Relaxed crystal structures

Ba4TiNb9O18 (P4/mmm), relaxed in r2SCAN:
{"group": "P4/mmm", "cell": {"a": 4.164, "c": 24.44}, "sites": [["Ba", "2g", 0, 0, 0.078], ["Ba", "2g", 0, 0, 0.4157], ["Ti", "1c", 0.5, 0.5, 0], ["Nb", "1d", 0.5, 0.5, 0.5], ["Nb", "2h", 0.5, 0.5, 0.1652], ["Nb", "2h", 0.5, 0.5, 0.3308], ["Nb", "4i", 0, 0.5, 0.2486], ["O", "2e", 0, 0.5, 0.5], ["O", "2f", 0, 0.5, 0], ["O", "2g", 0, 0, 0.2491], ["O", "2h", 0.5, 0.5, 0.0794], ["O", "2h", 0.5, 0.5, 0.4193], ["O", "4i", 0, 0.5, 0.1626], ["O", "4i", 0, 0.5, 0.3355]]}

Ba4ZrNb9O18 (I4/mmm), relaxed in r2SCAN:
{"group": "I4/mmm", "cell": {"a": 5.921, "c": 24.676}, "sites": [["Ba", "8g", 0, 0.5, 0.085], ["Zr", "2a", 0, 0, 0], ["Nb", "2b", 0, 0, 0.5], ["Nb", "4e", 0, 0, 0.169], ["Nb", "4e", 0, 0, 0.3312], ["Nb", "8f", 0.25, 0.25, 0.25], ["O", "4d", 0, 0.5, 0.25], ["O", "4e", 0, 0, 0.0833], ["O", "4e", 0, 0, 0.4194], ["O", "8h", 0.2564, 0.2564, 0], ["O", "16m", 0.25, 0.25, 0.3356]]}

KBa2Nb3O9 (P-3m1), relaxed in r2SCAN:
{"group": "P-3m1", "cell": {"a": 5.75, "c": 7.048}, "sites": [["K", "1a", 0, 0, 0], ["Ba", "2d", "1/3", "2/3", 0.3289], ["Nb", "1b", 0, 0, 0.5], ["Nb", "2d", "1/3", "2/3", 0.8362], ["O", "3e", 0.5, 0, 0], ["O", "6i", 0.1678, 0.8322, 0.6643]]}

BaNb7O9 (P4/mmm), relaxed in PBEsol:
{"group": "P4/mmm", "cell": {"a": 4.174, "c": 12.367}, "sites": [["Ba", "1a", 0, 0, 0], ["Nb", "1d", 0.5, 0.5, 0.5], ["Nb", "2h", 0.5, 0.5, 0.1674], ["Nb", "4i", 0, 0.5, 0.3287], ["O", "1c", 0.5, 0.5, 0], ["O", "2e", 0, 0.5, 0.5], ["O", "2g", 0, 0, 0.3346], ["O", "4i", 0, 0.5, 0.1603]]}
